Relaxed point defects in Li2MgZnN2 (P-4m2)

Each is one defect in a periodic cell, named by the atoms that it adds and removes. Nearby atoms may have rearranged, and its site needn't be the most stable one. Unless it was free, the lattice is the bulk crystal's, which may come from another functional.

Mg in place of one N atom (Li32Mg17N31Zn16, charge +4, atomic moments summing to 0.4 μB), loosely relaxed in r2SCAN:
96
Lattice="-6.9469 -6.9469 0 6.9469 -6.9469 0 0 -6.9469 9.7958" pbc="T T T"
Li 3.403 -6.98 0
Li -0.048 -6.926 0.004
Li -0.052 -3.495 0.006
Li 3.406 -3.44 0
N -3.513 -8.721 1.16
N -0.036 -8.691 1.199
N 3.434 -8.646 1.16
N -3.604 -5.211 1.242
N -0.054 -5.21 1.196
N 3.461 -5.21 1.204
N -0.037 -1.729 1.2
Zn -3.502 -7.109 2.346
Mg 1.554 -12.156 2.363
Zn -3.509 -10.448 2.432
Zn 3.441 -10.254 2.351
Li -5.216 -8.794 2.37
Li -1.833 -8.657 2.393
Li 5.117 -8.715 2.392
Li 1.729 -8.563 2.366
Zn 3.441 -6.921 2.431
Li -1.684 -5.205 2.369
Li 1.691 -5.214 2.411
Li -1.814 -12.154 2.484
Zn -0.051 -6.92 2.454
Zn -0.045 -3.5 2.455
Zn -0.089 -14.206 2.607
Zn -0.085 -10.107 2.607
N 1.703 -13.809 3.629
Li 3.548 -12.159 3.595
N 1.704 -10.504 3.63
N 5.099 -10.479 3.637
N -5.244 -10.4 3.639
N 1.703 -6.965 3.639
N -1.848 -6.886 3.637
N -1.76 -13.9 3.656
N -1.759 -10.412 3.656
Mg 1.732 -5.209 4.816
Mg 1.706 -15.607 4.861
Mg -1.789 -12.157 4.904
Li -6.911 -10.399 4.89
Li -3.513 -10.396 4.885
Mg 1.705 -8.707 4.86
Mg 5.174 -8.719 4.872
Mg -1.771 -8.647 4.872
Li 0.038 -6.968 4.89
Li 3.431 -6.972 4.882
Mg -1.632 -5.209 4.943
Li -0.096 -13.89 5.004
Li 3.466 -13.923 4.964
Mg 1.617 -12.156 5.039
Li -0.097 -10.424 5.006
Li 3.466 -10.39 4.966
N 3.463 -12.156 6.019
N -0.033 -15.625 6.065
N -3.514 -12.156 6.065
N -0.083 -12.157 6.138
N -3.508 -8.666 6.073
N -0.033 -8.689 6.066
N 3.438 -8.7 6.073
N 0.029 -5.21 6.077
Li -5.251 -12.155 7.161
Zn -0.017 -17.352 7.288
Li -1.768 -15.634 7.306
Li 1.708 -15.609 7.295
Zn -3.491 -13.904 7.285
Zn 3.434 -13.887 7.342
Li -1.78 -12.157 7.33
Li 5.223 -12.156 7.299
Zn -3.49 -10.408 7.288
Zn 3.433 -10.427 7.343
Li -1.766 -8.68 7.306
Li 1.708 -8.703 7.295
Zn -0.016 -6.961 7.288
Zn -0.05 -13.896 7.379
Li 1.682 -12.158 7.409
Zn -0.049 -10.419 7.382
N 1.702 -17.339 8.534
N -5.245 -13.924 8.533
N -1.743 -17.381 8.557
N -1.791 -13.904 8.577
N 1.703 -13.881 8.568
N 5.204 -13.881 8.557
N -1.791 -10.411 8.578
N 1.703 -10.434 8.568
Mg -4.96 -12.159 9.45
Mg 4.989 -12.158 9.634
Li -0.002 -17.309 9.697
Li 3.469 -17.259 9.731
Mg -1.758 -15.654 9.75
Mg 1.693 -15.61 9.737
Mg 5.187 -15.608 9.749
Li -3.478 -14.009 9.722
Mg 1.691 -8.707 9.739
Li -0.002 -7.008 9.695
Mg -1.793 -12.159 9.755
Mg 1.697 -12.156 9.788

Mg in place of one N atom (Li32Mg17N31Zn16, charge -2, atomic moments summing to 0.4 μB), loosely relaxed in r2SCAN:
96
Lattice="-6.9469 -6.9469 0 6.9469 -6.9469 0 0 -6.9469 9.7958" pbc="T T T"
Li -3.498 -10.386 0.024
Li 3.505 -10.371 0.026
Mg -1.727 -8.687 0.013
Mg 1.732 -8.672 0.012
Mg 5.221 -8.678 0.014
Li -3.442 -6.995 0.028
Li 3.451 -6.978 0.027
Li -0.006 -6.922 0.009
Li -0.005 -3.498 0.012
Mg 1.731 -1.745 0.014
N -3.474 -8.685 1.209
N 3.474 -8.682 1.209
N 0.002 -8.514 1.198
N -3.401 -5.209 1.201
N -0.005 -5.21 1.189
N 3.394 -5.21 1.196
N 0.003 -1.908 1.201
Mg 0.009 -12.161 1.281
Zn -0.002 -6.898 2.436
Li -1.756 -5.212 2.427
Li 1.752 -5.21 2.423
Zn -0.002 -3.523 2.441
Zn -0.002 -14.086 2.522
Li -1.909 -12.162 2.533
Zn -3.467 -10.393 2.469
Zn 3.462 -10.392 2.472
Zn -0.011 -10.229 2.53
Li -5.2 -8.726 2.464
Li 5.194 -8.726 2.466
Li -1.756 -8.639 2.465
Li 1.744 -8.649 2.463
Zn -3.49 -6.975 2.473
Zn 3.477 -6.979 2.47
Li 1.907 -12.154 2.559
N -5.214 -10.432 3.691
N 5.214 -10.432 3.693
N -1.733 -6.935 3.692
N 1.732 -6.936 3.689
N -1.83 -13.963 3.788
N 1.832 -13.958 3.794
N -1.831 -10.35 3.79
N 1.834 -10.356 3.794
Li -3.465 -13.897 4.929
Li 0.006 -13.91 4.91
Li 3.478 -13.895 4.931
Mg -1.719 -12.156 4.897
Mg 1.722 -12.157 4.909
Li -3.467 -10.417 4.927
Li 0.007 -10.403 4.913
Li 3.479 -10.42 4.93
Mg -5.187 -8.71 4.926
Mg -1.756 -8.658 4.925
Mg 1.762 -8.658 4.925
Mg 5.192 -8.709 4.925
Li 0.004 -6.945 4.869
Mg -1.745 -5.211 4.862
Mg 1.75 -5.211 4.857
Li 0.004 -3.477 4.875
N 0.001 -15.635 6.105
N -3.479 -12.157 6.101
N -0.003 -12.156 6.12
N 3.478 -12.157 6.101
N -3.473 -8.691 6.117
N 0.001 -8.679 6.104
N 3.474 -8.675 6.117
N 0.002 -5.21 6.055
Li -5.228 -12.156 7.243
Li 5.224 -12.156 7.249
Zn -0.004 -17.375 7.317
Li -1.744 -15.615 7.35
Zn -3.459 -13.913 7.337
Zn 3.46 -13.916 7.333
Li -1.741 -12.157 7.341
Li 1.75 -12.156 7.345
Zn -3.457 -10.402 7.336
Zn 3.458 -10.398 7.333
Li -1.743 -8.698 7.35
Zn -0.004 -6.94 7.31
Li 1.745 -15.619 7.35
Zn 0.002 -13.891 7.356
Zn 0.002 -10.42 7.358
Li 1.745 -8.694 7.35
N -1.798 -17.295 8.492
N 1.8 -17.29 8.5
N -5.148 -13.97 8.499
N 5.15 -13.963 8.491
N -1.728 -13.887 8.58
N 1.731 -13.884 8.576
N -1.727 -10.426 8.581
N 1.73 -10.428 8.577
Mg -5.009 -12.157 9.561
Mg 5.029 -12.155 9.564
Li 0.011 -7.049 9.649
Li 0.012 -17.26 9.659
Mg -1.721 -12.156 9.783
Mg 1.713 -12.156 9.783

Zn in place of one N atom (Li32Mg16N31Zn17, charge -1, atomic moments summing to 1.1 μB), loosely relaxed in r2SCAN:
96
Lattice="-6.9469 -6.9469 0 6.9469 -6.9469 0 0 -6.9469 9.7958" pbc="T T T"
Li -3.501 -10.386 0.024
Li 3.506 -10.383 0.026
Mg -1.728 -8.683 0.007
Mg 1.733 -8.678 0.006
Li -3.44 -6.983 0.028
Li 3.447 -6.979 0.027
Li 0 -6.928 0.01
Li 0 -3.49 0.013
Mg -1.729 -1.737 0.007
Mg 1.733 -1.74 0.006
N -3.473 -8.684 1.207
N 3.475 -8.683 1.207
N 0.002 -8.539 1.198
N -3.397 -5.21 1.206
N 0 -5.209 1.194
N 3.396 -5.21 1.205
N 0.002 -1.88 1.199
Zn 0.001 -12.165 1.291
Zn 0 -6.905 2.44
Li -1.749 -5.21 2.434
Li 1.75 -5.21 2.432
Zn 0 -3.513 2.443
Zn 0.001 -14.051 2.454
Li -1.88 -12.161 2.513
Li 1.884 -12.155 2.513
Zn -3.467 -10.402 2.469
Zn 3.466 -10.399 2.47
Zn -0.006 -10.26 2.46
Li -5.195 -8.724 2.457
Li 5.197 -8.722 2.459
Li -1.753 -8.642 2.459
Li 1.749 -8.647 2.457
Zn -3.484 -6.968 2.47
Zn 3.478 -6.969 2.471
N -5.211 -10.425 3.692
N 5.21 -10.425 3.693
N -1.738 -6.94 3.691
N 1.736 -6.941 3.692
N -1.79 -13.938 3.753
N 1.789 -13.938 3.754
N -1.791 -10.375 3.753
N 1.79 -10.376 3.753
Li -3.459 -13.897 4.924
Li 0.003 -13.908 4.899
Li 3.467 -13.894 4.922
Mg -1.726 -12.156 4.903
Mg 1.727 -12.157 4.902
Li -3.46 -10.418 4.921
Li 0.004 -10.406 4.9
Li 3.468 -10.42 4.92
Mg -5.196 -8.698 4.915
Mg -1.748 -8.668 4.915
Mg 1.752 -8.668 4.915
Mg 5.2 -8.698 4.916
Li 0.002 -6.944 4.878
Mg -1.745 -5.21 4.871
Mg 1.748 -5.21 4.869
Li 0.002 -3.477 4.882
N 0.001 -15.635 6.106
N -3.476 -12.157 6.103
N -0.001 -12.156 6.111
N 3.475 -12.157 6.102
N -3.473 -8.689 6.117
N 0.001 -8.679 6.104
N 3.475 -8.678 6.118
N 0.001 -5.211 6.08
Zn -0.002 -17.368 7.32
Li -1.742 -15.625 7.349
Li 1.743 -15.628 7.35
Zn -3.464 -13.903 7.344
Zn 3.464 -13.905 7.339
Li -5.217 -12.156 7.277
Li -1.737 -12.156 7.342
Li 1.744 -12.156 7.341
Li 5.219 -12.157 7.282
Zn -3.464 -10.411 7.343
Zn 3.464 -10.41 7.339
Li -1.741 -8.688 7.347
Li 1.742 -8.686 7.348
Zn -0.001 -6.948 7.318
Zn 0.001 -13.894 7.35
Zn 0.001 -10.417 7.352
N -1.771 -17.331 8.525
N 1.771 -17.33 8.528
N -5.175 -13.932 8.526
N 5.176 -13.931 8.525
N -1.733 -13.891 8.578
N 1.735 -13.891 8.576
N -1.733 -10.422 8.579
N 1.735 -10.421 8.576
Li 0.005 -17.267 9.718
Mg -5.042 -12.159 9.661
Mg 5.045 -12.157 9.661
Li 0.004 -7.048 9.711
Mg -1.714 -12.156 9.781
Mg 1.716 -12.156 9.779

Zn in place of one N atom (Li32Mg16N31Zn17, charge -3), loosely relaxed in r2SCAN:
96
Lattice="-6.9469 -6.9469 0 6.9469 -6.9469 0 0 -6.9469 9.7958" pbc="T T T"
Li -3.496 -10.4 0.019
Li 3.506 -10.392 0.016
Mg -5.213 -8.679 0.009
Mg -1.726 -8.697 0.016
Mg 1.735 -8.686 0.008
Mg 5.224 -8.668 0.017
Li -3.443 -6.973 0.017
Li 3.453 -6.966 0.021
Li 0 -6.934 0.007
Li 0.001 -3.486 0.009
Zn 0.005 -12.158 1.214
N -3.474 -8.682 1.206
N 3.475 -8.684 1.205
N 0.004 -8.525 1.19
N -3.358 -5.208 1.205
N 0 -5.21 1.193
N 3.355 -5.211 1.204
N 0.006 -1.896 1.193
Zn -0.001 -6.915 2.44
Li -1.734 -5.211 2.438
Li 1.733 -5.211 2.429
Zn 0 -3.506 2.441
Zn -0.023 -13.986 2.484
Li -1.846 -12.167 2.494
Li 1.832 -12.142 2.493
Zn -3.465 -10.411 2.46
Zn 3.462 -10.413 2.461
Zn -0.043 -10.329 2.487
Li -5.218 -8.692 2.46
Li -1.752 -8.655 2.468
Li 1.722 -8.686 2.459
Li 5.205 -8.703 2.469
Zn 3.475 -6.965 2.463
Zn -3.497 -6.946 2.459
N -5.221 -10.431 3.7
N 5.221 -10.433 3.704
N -1.728 -6.933 3.703
N 1.724 -6.938 3.7
N -1.837 -13.963 3.8
N 1.824 -13.953 3.787
N -1.837 -10.35 3.8
N 1.826 -10.363 3.786
Li -3.468 -13.9 4.922
Li -0.001 -13.911 4.892
Li 3.475 -13.896 4.921
Mg -1.731 -12.157 4.884
Mg 1.725 -12.158 4.884
Li -3.469 -10.414 4.919
Li 0 -10.404 4.894
Li 3.476 -10.419 4.922
Mg -5.192 -8.704 4.919
Mg -1.754 -8.657 4.926
Mg 1.756 -8.665 4.919
Mg 5.193 -8.71 4.926
Li 0.004 -6.944 4.891
Mg -1.742 -5.21 4.883
Mg 1.747 -5.211 4.872
Li 0.004 -3.478 4.895
N 0.002 -15.638 6.106
N -3.476 -12.157 6.098
N -0.004 -12.156 6.108
N 3.474 -12.157 6.098
N -3.473 -8.684 6.111
N 0.002 -8.677 6.105
N 3.473 -8.683 6.112
N 0.006 -5.21 6.078
Li 1.751 -15.624 7.345
Zn -3.454 -13.916 7.332
Zn 0.004 -13.897 7.345
Zn 3.464 -13.909 7.331
Li -5.201 -12.156 7.283
Li -1.738 -12.157 7.334
Li 1.746 -12.157 7.33
Li 5.219 -12.158 7.299
Zn -3.451 -10.399 7.331
Zn 0.005 -10.416 7.346
Zn 3.462 -10.408 7.331
Li 1.752 -8.691 7.345
Zn 0.007 -6.936 7.346
Zn 0.006 -17.38 7.352
Li -1.738 -15.63 7.352
Li -1.737 -8.684 7.352
N -1.798 -17.312 8.5
N 1.814 -17.297 8.493
N -5.134 -13.963 8.493
N 5.151 -13.948 8.498
N -1.72 -13.89 8.573
N 1.729 -13.886 8.571
N -1.719 -10.422 8.574
N 1.729 -10.427 8.571
Li 0.013 -17.296 9.74
Mg -5.061 -12.155 9.653
Mg 5.068 -12.156 9.67
Li 0.014 -7.013 9.731
Mg -1.704 -12.156 9.783
Mg 1.705 -12.157 9.779

Zn in place of one N atom (Li32Mg16N31Zn17, charge -2, atomic moments summing to 0.5 μB), loosely relaxed in r2SCAN:
96
Lattice="-6.9469 -6.9469 0 6.9469 -6.9469 0 0 -6.9469 9.7958" pbc="T T T"
Li -3.483 -10.398 0.023
Li 3.489 -10.393 0.025
Mg -1.731 -8.678 0.007
Mg 1.734 -8.671 0.007
Li -3.457 -6.974 0.027
Li 3.465 -6.967 0.026
Li -0.002 -6.926 0.009
Li -0.001 -3.494 0.01
Mg -1.73 -1.742 0.006
Mg 1.733 -1.747 0.008
Zn -0.005 -12.155 1.236
N -3.473 -8.686 1.207
N 3.475 -8.681 1.206
N 0.002 -8.538 1.196
N -3.41 -5.209 1.197
N -0.003 -5.21 1.189
N 3.406 -5.21 1.195
N 0.002 -1.882 1.196
Zn -0.002 -6.91 2.437
Li -1.753 -5.211 2.426
Li 1.749 -5.21 2.426
Zn -0.002 -3.51 2.438
Zn 0.02 -13.991 2.516
Li -1.841 -12.162 2.505
Li 1.853 -12.152 2.504
Zn -3.464 -10.405 2.471
Zn 3.469 -10.393 2.473
Zn 0.01 -10.325 2.518
Li -5.21 -8.715 2.461
Li -1.729 -8.667 2.46
Li 1.733 -8.658 2.461
Li 5.222 -8.696 2.46
Zn -3.482 -6.973 2.473
Zn 3.48 -6.967 2.473
N -5.217 -10.433 3.692
N 5.216 -10.431 3.694
N -1.732 -6.936 3.693
N 1.73 -6.935 3.692
N -1.819 -13.955 3.778
N 1.822 -13.959 3.781
N -1.819 -10.358 3.779
N 1.823 -10.355 3.78
Li -3.462 -13.894 4.927
Li 0.002 -13.915 4.913
Li 3.468 -13.896 4.929
Mg -1.723 -12.157 4.888
Mg 1.723 -12.157 4.887
Li -3.463 -10.42 4.925
Li 0.003 -10.398 4.914
Li 3.469 -10.419 4.927
Mg -5.192 -8.711 4.921
Mg -1.756 -8.66 4.919
Mg 1.756 -8.658 4.921
Mg 5.191 -8.707 4.919
Li 0.001 -6.945 4.884
Mg -1.746 -5.211 4.867
Mg 1.745 -5.211 4.867
Li 0 -3.477 4.887
N -0.002 -15.637 6.107
N -3.477 -12.157 6.101
N -0.002 -12.156 6.112
N 3.473 -12.157 6.098
N -3.475 -8.689 6.117
N -0.001 -8.677 6.106
N 3.473 -8.678 6.117
N -0.002 -5.21 6.075
Zn -0.005 -17.375 7.339
Li -1.742 -15.622 7.347
Li 1.742 -15.627 7.349
Zn -3.461 -13.91 7.341
Zn 3.46 -13.914 7.339
Li -5.215 -12.156 7.268
Li -1.741 -12.157 7.335
Li 1.748 -12.157 7.333
Li 5.21 -12.158 7.265
Zn -3.46 -10.405 7.341
Zn 3.459 -10.401 7.337
Li -1.742 -8.691 7.347
Li 1.742 -8.688 7.349
Zn -0.004 -6.94 7.338
Zn 0.002 -13.893 7.353
Zn 0.002 -10.419 7.354
N -1.795 -17.305 8.504
N 1.792 -17.304 8.511
N -5.155 -13.957 8.51
N 5.153 -13.955 8.505
N -1.728 -13.886 8.576
N 1.731 -13.885 8.573
N -1.728 -10.427 8.576
N 1.731 -10.428 8.573
Mg -5.088 -12.158 9.623
Mg 5.093 -12.156 9.617
Li 0.007 -17.271 9.724
Li 0.006 -7.04 9.722
Mg -1.723 -12.156 9.781
Mg 1.719 -12.157 9.78

Mg in place of one Li atom (Li63Mg33N64Zn32, charge +1), loosely relaxed in r2SCAN:
192
Lattice="6.9469 6.9469 -9.7958 6.9469 -6.9469 -9.7958 -6.9469 6.9469 -9.7958" pbc="T T T"
Zn 6.85 6.847 -26.937
N 5.201 6.943 -25.69
Mg 5.206 5.204 -24.482
Li 6.931 6.955 -24.479
Mg 5.198 8.684 -24.475
N 3.471 5.213 -23.279
N 6.946 5.217 -23.279
N 3.469 8.684 -23.276
Zn 3.477 3.478 -22.054
Li 5.209 1.737 -22.039
Li 8.683 1.738 -22.038
Zn 6.947 3.473 -22.041
Zn 10.419 3.473 -22.041
Li 5.207 5.214 -22.039
Zn 3.472 6.948 -22.041
Zn 6.943 6.943 -22.028
Li 5.206 8.685 -22.032
N 1.736 3.491 -20.818
N 5.203 3.474 -20.794
N 8.683 3.474 -20.797
N 5.208 6.949 -20.794
N 1.737 6.952 -20.797
N 1.737 10.416 -20.798
Mg 1.735 1.737 -19.721
Mg 5.201 1.736 -19.589
Mg 8.683 1.737 -19.588
Li 3.465 3.488 -19.609
Li 6.945 3.471 -19.6
Mg 1.736 5.223 -19.601
Mg 5.215 5.214 -19.593
Mg 8.683 5.209 -19.588
Li 3.477 6.953 -19.596
Mg 1.736 8.684 -19.588
Li 3.477 10.415 -19.596
Mg 1.736 12.144 -19.602
N 0.04 1.736 -18.376
N 3.432 1.736 -18.377
N 6.938 1.737 -18.377
N 10.428 1.737 -18.378
N -0.004 5.22 -18.383
N 3.477 5.22 -18.384
N 6.949 5.213 -18.378
N -0.002 8.684 -18.378
N 3.474 8.684 -18.377
N -0.004 12.147 -18.384
Li 1.738 5.225 -17.154
Li 1.737 12.145 -17.154
Zn 3.572 -0.099 -17.142
Zn 6.96 -0.003 -17.149
Zn 10.41 -0.002 -17.149
Mg 1.736 1.737 -17.132
Li 5.217 1.736 -17.132
Li 8.684 1.737 -17.138
Li 12.151 1.739 -17.133
Zn 6.958 3.476 -17.149
Zn 10.408 3.477 -17.148
Zn -0.096 3.574 -17.139
Zn 3.571 3.57 -17.144
Li 5.26 5.261 -17.141
Zn -0.005 6.96 -17.138
Zn 3.478 6.959 -17.139
Li 1.737 8.684 -17.146
Zn -0.004 10.409 -17.139
Zn 3.478 10.408 -17.138
N 1.737 0.034 -15.899
N 5.22 -0.004 -15.894
N 8.684 0 -15.901
N 1.736 3.439 -15.899
N -1.745 3.478 -15.894
N 5.219 3.477 -15.895
N 8.683 3.474 -15.9
N -1.74 6.95 -15.899
N 1.736 6.941 -15.9
N 5.213 6.95 -15.899
N -1.739 10.418 -15.9
N 1.737 10.427 -15.9
Mg 1.737 -1.73 -14.689
Mg 5.214 -1.743 -14.686
Mg 8.683 -1.739 -14.694
Li 3.49 0.008 -14.683
Li 6.952 -0.003 -14.697
Li 10.414 -0.003 -14.698
Mg 5.222 1.737 -14.679
Mg 8.683 1.737 -14.689
Li -0.014 3.466 -14.68
Li 3.487 3.467 -14.685
Li 6.952 3.479 -14.697
Mg -1.74 5.216 -14.686
Mg 1.736 5.205 -14.689
Mg 5.213 5.216 -14.687
Li 0.002 6.947 -14.694
Li 3.47 6.947 -14.695
Mg -1.736 8.684 -14.69
Mg 1.736 8.684 -14.688
Li 0.002 10.422 -14.694
Li 3.471 10.421 -14.694
Mg 1.737 1.736 -14.567
N 3.474 -1.73 -13.483
N 6.948 -1.735 -13.483
N -0.015 1.737 -13.46
N 3.488 1.737 -13.461
N 6.95 1.737 -13.48
N -3.476 5.209 -13.484
N 0 5.204 -13.483
N 3.473 5.204 -13.483
N 6.948 5.209 -13.483
N -3.476 8.683 -13.488
N -0.002 8.684 -13.479
N 3.474 8.684 -13.48
Zn 6.943 -3.47 -12.256
Li 8.683 -1.731 -12.251
Li 8.683 5.206 -12.251
Zn -3.47 6.943 -12.257
Zn 6.942 6.944 -12.257
Li 5.211 -5.209 -12.243
Li 1.736 -1.736 -12.244
Li 5.213 -1.734 -12.242
Zn 3.477 -0.003 -12.233
Zn 6.948 0.001 -12.245
Li 1.737 1.737 -12.178
Li 5.213 1.738 -12.236
Li 8.683 1.738 -12.243
Zn -3.474 3.473 -12.246
Zn -0.004 3.477 -12.232
Zn 3.477 3.478 -12.233
Zn 6.948 3.473 -12.245
Li -1.74 5.208 -12.243
Li 1.736 5.21 -12.243
Li 5.213 5.208 -12.243
Zn 0.001 6.949 -12.245
Zn 3.473 6.948 -12.245
N 5.216 -3.473 -10.997
N 1.737 0.002 -10.993
N 5.211 0.002 -10.998
N -1.738 3.472 -10.998
N 1.737 3.471 -10.993
N 5.211 3.472 -10.998
N -5.211 6.931 -11.022
N -1.743 6.947 -10.998
N 1.737 6.947 -11.001
N 5.216 6.947 -10.998
Mg 5.219 -5.21 -9.794
Li 3.474 -3.475 -9.803
Li 6.953 -3.46 -9.809
Mg 5.204 -1.732 -9.797
Li 0.001 0.002 -9.794
Li 3.471 0.002 -9.793
Li 6.942 0.007 -9.8
Mg -1.735 1.737 -9.789
Mg 1.737 1.736 -9.776
Mg 5.206 1.737 -9.789
Li 0.002 3.473 -9.794
Li 3.471 3.473 -9.794
Li 6.942 3.468 -9.801
Mg -1.731 5.207 -9.797
Mg 1.736 5.211 -9.792
Mg 5.204 5.207 -9.797
Li -3.482 6.933 -9.811
Li -0.002 6.95 -9.803
Li 3.474 6.95 -9.803
Li 6.954 6.934 -9.81
N 3.47 -1.734 -8.582
N 0.002 1.737 -8.578
N 3.471 1.737 -8.578
N -3.47 5.2 -8.588
N 0.002 5.207 -8.582
N 3.47 5.207 -8.582
Li 1.736 -1.731 -7.347
Li 5.159 -1.686 -7.345
Zn 0.014 0.014 -7.348
Zn 3.46 0.014 -7.347
Li -1.73 1.737 -7.343
Li 1.737 1.737 -7.345
Li 5.203 1.737 -7.343
Zn 0.014 3.46 -7.347
Zn 3.459 3.46 -7.347
Li -1.686 5.159 -7.345
Li 1.737 5.206 -7.346
Li 5.16 5.16 -7.345
N 1.736 0.002 -6.108
N -1.734 3.471 -6.103
N 1.737 3.471 -6.107
Li 3.467 -3.469 -4.902
Mg 1.736 -1.734 -4.898
Li 0.001 0.002 -4.907
Li 3.472 0.002 -4.907
Mg -1.738 1.737 -4.894
Mg 1.737 1.736 -4.911
Li 0.002 3.472 -4.906
Li 3.472 3.472 -4.907
N 0.002 1.737 -3.693
Li 1.737 1.737 -2.514

Li in place of one Mg atom (Li65Mg31N64Zn32, charge -1), relaxed in r2SCAN:
192
Lattice="6.9469 6.9469 -9.7958 6.9469 -6.9469 -9.7958 -6.9469 6.9469 -9.7958" pbc="T T T"
Li 5.219 5.217 -26.935
N 5.201 6.946 -25.686
Li 3.474 3.474 -24.481
Mg 5.207 5.214 -24.484
N 3.475 5.22 -23.281
N 6.947 5.21 -23.277
N 3.473 8.684 -23.274
Li 5.194 1.738 -22.031
Li 8.684 1.738 -22.037
Zn 3.451 3.478 -22.03
Zn 6.94 3.47 -22.037
Li 5.205 5.202 -22.037
Li 8.684 5.204 -22.04
Zn 3.474 6.947 -22.04
Zn 6.945 6.945 -22.042
Li 1.736 8.684 -22.034
Li 1.737 1.737 -21.897
N 1.737 3.512 -20.828
N 5.21 3.462 -20.801
N 8.684 3.472 -20.795
N 5.208 6.941 -20.792
N 1.737 6.955 -20.796
N 1.737 10.412 -20.796
Li 0.113 0.113 -19.592
Li 3.36 0.113 -19.592
Li 1.736 1.74 -19.59
Mg 5.205 1.736 -19.575
Mg 8.683 1.738 -19.585
Li 0.11 3.363 -19.59
Li 3.364 3.364 -19.591
Li 6.942 3.472 -19.596
Mg 1.737 5.206 -19.599
Mg 5.177 5.176 -19.587
Mg 8.684 5.208 -19.586
Li 3.472 6.943 -19.592
Li 6.934 6.935 -19.593
Mg 1.737 8.684 -19.587
Mg 5.207 8.684 -19.587
N 6.954 1.737 -18.377
N 10.412 1.737 -18.376
N 0.01 5.209 -18.371
N 3.463 5.21 -18.371
N 6.94 5.209 -18.381
N 0.001 8.684 -18.377
N 3.472 8.684 -18.377
N 0.011 12.159 -18.371
N -0.039 1.738 -18.344
N 3.511 1.738 -18.344
Li 1.737 1.739 -17.285
Zn -0.004 0.024 -17.15
Li 1.737 -1.719 -17.146
Li 5.201 -1.73 -17.14
Li 8.684 -1.736 -17.14
Zn 3.478 0.023 -17.15
Zn 6.946 0 -17.142
Zn 10.421 0 -17.141
Li 5.218 1.737 -17.136
Li 8.683 1.737 -17.141
Li 12.148 1.738 -17.136
Zn -0.005 3.453 -17.149
Zn 3.479 3.452 -17.149
Zn 6.947 3.475 -17.142
Li -1.729 5.207 -17.14
Li 1.737 5.194 -17.146
Li 5.202 5.207 -17.139
Zn 0.005 6.94 -17.144
Zn 3.469 6.94 -17.144
Zn 6.944 6.946 -17.138
Li -1.73 8.684 -17.136
Li 1.737 8.684 -17.139
Li 5.203 8.685 -17.136
Zn 0.005 10.429 -17.144
N 1.737 -0.011 -15.902
N 5.22 -0.001 -15.89
N 8.683 0 -15.898
N -1.747 3.476 -15.89
N 1.736 3.485 -15.901
N 5.22 3.476 -15.891
N 8.683 3.475 -15.898
N -1.735 6.948 -15.895
N 5.209 6.948 -15.895
N 1.736 6.951 -15.895
N -1.735 10.421 -15.895
N 1.736 10.418 -15.895
Li 6.947 -3.473 -14.685
Mg 1.737 -1.737 -14.693
Mg 5.213 -1.733 -14.689
Mg 8.683 -1.736 -14.689
Li 0.001 0 -14.705
Li 3.473 0.001 -14.705
Li 6.946 0.001 -14.695
Li 10.42 0.001 -14.696
Mg -1.738 1.738 -14.688
Mg 1.737 1.737 -14.739
Mg 5.211 1.738 -14.688
Mg 8.683 1.737 -14.689
Li 0.001 3.475 -14.703
Li 3.472 3.475 -14.704
Li 6.946 3.475 -14.695
Mg -1.74 5.208 -14.688
Mg 1.736 5.212 -14.693
Mg 5.213 5.208 -14.689
Li -3.473 6.949 -14.686
Li -0.001 6.948 -14.696
Li 3.474 6.948 -14.696
Mg -1.736 8.685 -14.684
Mg 1.736 8.684 -14.689
Li -0.001 10.422 -14.695
N 3.474 -1.737 -13.481
N 6.945 -1.727 -13.485
N 0.005 1.737 -13.486
N 3.469 1.737 -13.485
N 6.947 1.737 -13.478
N -3.472 5.201 -13.486
N 0 5.212 -13.481
N 3.473 5.212 -13.481
N 6.945 5.202 -13.485
N -3.463 8.684 -13.475
N 0.003 8.684 -13.481
N 3.47 8.684 -13.482
Li 1.737 1.738 -12.259
Li 5.227 -5.209 -12.236
Zn 3.482 -3.478 -12.242
Zn 6.97 -3.468 -12.233
Li 5.216 -1.745 -12.241
Li 8.684 -1.728 -12.245
Zn 3.475 -0.002 -12.247
Zn 6.947 0 -12.244
Li -1.736 1.738 -12.241
Li 5.21 1.738 -12.241
Zn -3.473 3.475 -12.244
Zn -0.001 3.476 -12.246
Zn 3.476 3.477 -12.246
Zn 6.946 3.475 -12.244
Li -1.741 5.219 -12.241
Li 1.737 5.218 -12.245
Li 5.215 5.22 -12.241
Li 8.684 5.203 -12.245
Zn -3.494 6.943 -12.234
Zn -0.008 6.953 -12.242
Zn 3.481 6.952 -12.242
N 5.211 -3.485 -11.005
N 1.737 -0.003 -11.001
N 5.212 -0.006 -10.996
N -1.739 3.482 -10.995
N 1.737 3.478 -11.001
N 5.212 3.482 -10.995
N -5.21 6.909 -11.033
N 1.737 6.949 -10.999
N -1.737 6.958 -11.005
N 5.21 6.959 -11.006
Mg 5.214 -5.21 -9.779
Li 3.478 -3.475 -9.8
Mg 5.244 -1.771 -9.792
Li 3.486 -0.013 -9.797
Li 6.949 -0.003 -9.796
Mg 1.737 1.738 -9.791
Mg 5.212 1.738 -9.791
Li -3.476 3.478 -9.797
Li -0.014 3.488 -9.797
Li 3.487 3.488 -9.797
Li 6.949 3.478 -9.797
Mg -5.21 5.214 -9.804
Mg -1.772 5.246 -9.791
Mg 1.737 5.213 -9.79
Mg 5.246 5.247 -9.791
Li -0.004 6.95 -9.8
Li 3.477 6.95 -9.799
N 3.481 -1.738 -8.585
N -0.004 1.737 -8.58
N 3.477 1.737 -8.579
N -3.485 5.212 -8.576
N -0.007 5.213 -8.585
N 3.482 5.213 -8.585
Zn 3.473 -3.472 -7.345
Li 1.737 -1.734 -7.344
Zn 3.476 -0.001 -7.342
Li 1.737 1.738 -7.326
Zn -3.479 3.483 -7.348
Zn -0.003 3.476 -7.343
Zn 3.477 3.477 -7.343
N 1.737 0.005 -6.095
N -1.738 3.474 -6.1
N 1.737 3.47 -6.096
Li 3.473 -3.472 -4.899
Mg 1.736 -1.737 -4.893
Li -0.001 0.002 -4.889
Mg -1.737 1.738 -4.888
Li -3.474 3.475 -4.9
Mg 1.736 1.738 -4.845
N -0.01 1.737 -3.679
Zn 0.023 -0.004 -2.437
